Relaxed structures from a DFT study of SiO adsorbed on Al/Sc-terminated Al3Sc(111)

They can include metastable forms and reference structures, such as a clean host or a free molecule. Learned potentials proposed many of the starting structures, and made any amorphous part.

A slab (Al48OSc16Si), relaxed in rev-vdW-DF2 with the first 32 atoms held:
66
Lattice="11.5808 0 0 -5.7904 10.0292 0 0 0 22.5" pbc="T T F"
Sc 0 0 6
Al 2.895 0 6
Sc 5.79 0 6
Al 8.686 0 6
Al -1.448 2.507 6
Al 1.448 2.507 6
Al 4.343 2.507 6
Al 7.238 2.507 6
Sc -2.895 5.015 6
Al 0 5.015 6
Sc 2.895 5.015 6
Al 5.79 5.015 6
Al -4.343 7.522 6
Al -1.448 7.522 6
Al 1.448 7.522 6
Al 4.343 7.522 6
Al 1.448 0.836 8.364
Al 4.343 0.836 8.364
Al 7.238 0.836 8.364
Al 10.133 0.836 8.364
Sc 0 3.343 8.364
Al 2.895 3.343 8.364
Sc 5.79 3.343 8.364
Al 8.686 3.343 8.364
Al -1.448 5.85 8.364
Al 1.448 5.85 8.364
Al 4.343 5.85 8.364
Al 7.238 5.85 8.364
Sc -2.895 8.358 8.364
Al 0 8.358 8.364
Sc 2.895 8.358 8.364
Al 5.79 8.358 8.364
Sc 2.892 1.665 10.701
Sc 8.694 1.679 10.69
Al -1.44 4.192 10.747
Al 7.225 4.188 10.74
Sc -0.013 6.689 10.702
Sc 5.783 6.683 10.735
Al 4.346 9.185 10.738
Al 0.011 1.677 10.752
Al 5.784 1.68 10.784
Al 1.401 4.156 10.773
Al 4.368 4.159 10.776
Al -2.904 6.717 10.8
Al 2.887 6.727 10.782
Al -4.33 9.181 10.801
Al -1.476 9.182 10.806
Al 1.444 9.19 10.778
Al -1.302 2.603 13.033
Sc 2.883 5.004 13.045
Sc 11.512 0.022 13.127
Al 7.113 2.586 13.138
Sc 8.671 4.967 13.113
Al 2.89 9.856 13.119
Sc 5.82 0.018 13.169
Al 4.292 2.524 13.215
Al 1.434 7.474 13.22
Al 1.456 2.508 13.259
Al 0.003 5.018 13.262
Al 5.756 4.995 13.292
Al -4.338 7.537 13.28
Al -1.481 7.516 13.275
Al 4.322 7.49 13.296
Al -2.93 10.006 13.273
O 7.476 0.971 14.163
Si 8.981 1.746 15.002

A slab (Al48OSc16Si), relaxed in rev-vdW-DF2 with the first 32 atoms held:
66
Lattice="11.5808 0 0 -5.7904 10.0292 0 0 0 22.5" pbc="T T F"
Sc 0 0 6
Al 2.895 0 6
Sc 5.79 0 6
Al 8.686 0 6
Al -1.448 2.507 6
Al 1.448 2.507 6
Al 4.343 2.507 6
Al 7.238 2.507 6
Sc -2.895 5.015 6
Al 0 5.015 6
Sc 2.895 5.015 6
Al 5.79 5.015 6
Al -4.343 7.522 6
Al -1.448 7.522 6
Al 1.448 7.522 6
Al 4.343 7.522 6
Al 1.448 0.836 8.364
Al 4.343 0.836 8.364
Al 7.238 0.836 8.364
Al 10.133 0.836 8.364
Sc 0 3.343 8.364
Al 2.895 3.343 8.364
Sc 5.79 3.343 8.364
Al 8.686 3.343 8.364
Al -1.448 5.85 8.364
Al 1.448 5.85 8.364
Al 4.343 5.85 8.364
Al 7.238 5.85 8.364
Sc -2.895 8.358 8.364
Al 0 8.358 8.364
Sc 2.895 8.358 8.364
Al 5.79 8.358 8.364
Sc 2.899 1.678 10.701
Sc 8.677 1.681 10.702
Al -1.456 4.166 10.745
Al -2.909 6.692 10.74
Sc -0.002 6.676 10.689
Al 2.904 6.688 10.738
Sc 5.79 6.694 10.735
Al -0.004 1.723 10.773
Al 5.786 1.702 10.807
Al 1.448 4.167 10.753
Al 4.359 4.175 10.802
Al 7.206 4.17 10.8
Al -4.313 9.182 10.776
Al -1.459 9.194 10.785
Al 1.448 9.199 10.777
Al 4.304 9.18 10.782
Sc 0.004 0.015 13.045
Al -0.014 4.841 13.032
Sc -2.863 5.049 13.111
Sc 2.839 5.065 13.131
Al -1.575 7.588 13.14
Al 1.599 7.617 13.114
Al 2.856 0.035 13.214
Al 8.721 0.037 13.22
Sc 0 9.994 13.169
Al 1.45 2.5 13.259
Al 4.345 2.549 13.274
Al 7.226 2.539 13.274
Al 10.132 2.502 13.262
Al 5.779 5.004 13.28
Al -4.342 7.56 13.293
Al 4.362 7.556 13.297
O 0.006 8.084 14.161
Si 0.113 6.391 15.001

A slab (Al48OSc16Si), relaxed in rev-vdW-DF2 with the first 32 atoms held:
66
Lattice="11.5808 0 0 -5.7904 10.0292 0 0 0 22.5" pbc="T T F"
Sc 0 0 6
Al 2.895 0 6
Sc 5.79 0 6
Al 8.686 0 6
Al -1.448 2.507 6
Al 1.448 2.507 6
Al 4.343 2.507 6
Al 7.238 2.507 6
Sc -2.895 5.015 6
Al 0 5.015 6
Sc 2.895 5.015 6
Al 5.79 5.015 6
Al -4.343 7.522 6
Al -1.448 7.522 6
Al 1.448 7.522 6
Al 4.343 7.522 6
Al 1.448 0.836 8.364
Al 4.343 0.836 8.364
Al 7.238 0.836 8.364
Al 10.133 0.836 8.364
Sc 0 3.343 8.364
Al 2.895 3.343 8.364
Sc 5.79 3.343 8.364
Al 8.686 3.343 8.364
Al -1.448 5.85 8.364
Al 1.448 5.85 8.364
Al 4.343 5.85 8.364
Al 7.238 5.85 8.364
Sc -2.895 8.358 8.364
Al 0 8.358 8.364
Sc 2.895 8.358 8.364
Al 5.79 8.358 8.364
Sc 2.882 1.674 10.702
Sc 8.679 1.668 10.735
Al 7.241 4.17 10.738
Sc -0.004 6.68 10.701
Sc 5.799 6.693 10.69
Al -4.336 9.206 10.746
Al 4.33 9.203 10.739
Al -0.008 1.703 10.8
Al 5.782 1.712 10.782
Al -1.435 4.166 10.801
Al 1.42 4.168 10.806
Al 4.339 4.176 10.778
Al -2.885 6.692 10.752
Al 2.889 6.695 10.784
Al -1.494 9.171 10.773
Al 1.473 9.173 10.776
Al -4.199 7.619 13.035
Sc -0.013 10.019 13.045
Al 5.784 4.84 13.119
Sc 8.617 5.037 13.128
Al 4.218 7.601 13.138
Sc 5.775 9.983 13.111
Al 4.329 2.459 13.221
Sc 2.925 5.033 13.168
Al 1.396 7.539 13.215
Al 2.898 0.004 13.261
Al -1.443 2.522 13.28
Al 1.414 2.502 13.274
Al 7.218 2.474 13.297
Al -0.034 4.991 13.273
Al -1.44 7.523 13.259
Al 2.861 10.01 13.292
O 4.58 5.985 14.162
Si 6.091 6.753 15.002

A slab (Al48OSc16Si), relaxed in rev-vdW-DF2 with the first 32 atoms held:
66
Lattice="11.5808 0 0 -5.7904 10.0292 0 0 0 22.5" pbc="T T F"
Sc 0 0 6
Al 2.895 0 6
Sc 5.79 0 6
Al 8.686 0 6
Al -1.448 2.507 6
Al 1.448 2.507 6
Al 4.343 2.507 6
Al 7.238 2.507 6
Sc -2.895 5.015 6
Al 0 5.015 6
Sc 2.895 5.015 6
Al 5.79 5.015 6
Al -4.343 7.522 6
Al -1.448 7.522 6
Al 1.448 7.522 6
Al 4.343 7.522 6
Al 1.448 0.836 8.364
Al 4.343 0.836 8.364
Al 7.238 0.836 8.364
Al 10.133 0.836 8.364
Sc 0 3.343 8.364
Al 2.895 3.343 8.364
Sc 5.79 3.343 8.364
Al 8.686 3.343 8.364
Al -1.448 5.85 8.364
Al 1.448 5.85 8.364
Al 4.343 5.85 8.364
Al 7.238 5.85 8.364
Sc -2.895 8.358 8.364
Al 0 8.358 8.364
Sc 2.895 8.358 8.364
Al 5.79 8.358 8.364
Sc 2.9 1.672 10.701
Sc 8.687 1.67 10.735
Al -1.458 4.17 10.738
Sc -0.01 6.692 10.692
Sc 5.794 6.682 10.701
Al 1.45 9.206 10.738
Al 0.003 1.713 10.784
Al 5.79 1.697 10.803
Al 1.446 4.173 10.783
Al 4.363 4.168 10.802
Al 7.217 4.167 10.803
Al -2.912 6.694 10.752
Al 2.9 6.691 10.783
Al -4.306 9.173 10.764
Al -1.463 9.205 10.752
Al 4.31 9.17 10.784
Al -1.596 7.609 13.032
Sc -5.774 10.02 13.042
Al -0.001 4.858 13.132
Sc -2.836 5.032 13.121
Al 1.584 7.6 13.135
Sc 0.015 9.97 13.12
Al 2.884 0.003 13.248
Al 1.471 2.451 13.225
Sc 2.87 5.03 13.171
Al -4.349 7.531 13.248
Al 4.405 7.531 13.223
Al -1.419 2.488 13.304
Al 4.373 2.506 13.276
Al 7.23 2.513 13.287
Al 5.807 4.99 13.276
Al 2.926 10.014 13.301
O 1.212 5.986 14.165
Si -0.261 6.834 15.008

A slab (Al48OSc16Si), relaxed in rev-vdW-DF2 with the first 32 atoms held:
66
Lattice="11.5808 0 0 -5.7904 10.0292 0 0 0 22.5" pbc="T T F"
Sc 0 0 6
Al 2.895 0 6
Sc 5.79 0 6
Al 8.686 0 6
Al -1.448 2.507 6
Al 1.448 2.507 6
Al 4.343 2.507 6
Al 7.238 2.507 6
Sc -2.895 5.015 6
Al 0 5.015 6
Sc 2.895 5.015 6
Al 5.79 5.015 6
Al -4.343 7.522 6
Al -1.448 7.522 6
Al 1.448 7.522 6
Al 4.343 7.522 6
Al 1.448 0.836 8.364
Al 4.343 0.836 8.364
Al 7.238 0.836 8.364
Al 10.133 0.836 8.364
Sc 0 3.343 8.364
Al 2.895 3.343 8.364
Sc 5.79 3.343 8.364
Al 8.686 3.343 8.364
Al -1.448 5.85 8.364
Al 1.448 5.85 8.364
Al 4.343 5.85 8.364
Al 7.238 5.85 8.364
Sc -2.895 8.358 8.364
Al 0 8.358 8.364
Sc 2.895 8.358 8.364
Al 5.79 8.358 8.364
Sc 2.907 1.663 10.709
Al -1.443 4.177 10.706
Al 1.43 4.152 10.745
Sc -0.014 6.687 10.727
Sc 5.776 6.694 10.732
Al 0.011 1.694 10.754
Al 5.793 1.712 10.766
Sc 8.691 1.702 10.757
Al 4.361 4.176 10.783
Al 7.195 4.182 10.774
Al -2.913 6.713 10.763
Al 2.885 6.698 10.788
Al -4.318 9.164 10.76
Al -1.479 9.179 10.767
Al 1.476 9.188 10.762
Al 4.308 9.19 10.791
Sc 5.802 0.015 13.046
Al 1.572 2.368 13.118
Sc -2.823 4.973 13.115
Sc 2.831 4.972 13.141
Al 0.05 5.199 13.096
Sc -5.77 9.998 13.078
Al 10.173 2.392 13.22
Al 4.39 2.525 13.238
Al 7.167 2.52 13.2
Al -1.478 7.601 13.192
Al -2.883 9.962 13.243
Al 5.788 4.995 13.297
Al -4.316 7.502 13.282
Al 4.341 7.498 13.293
Al 1.495 7.6 13.266
Al 2.911 10.011 13.319
O -1.123 4.043 14.11
Si 0.599 3.656 15.039
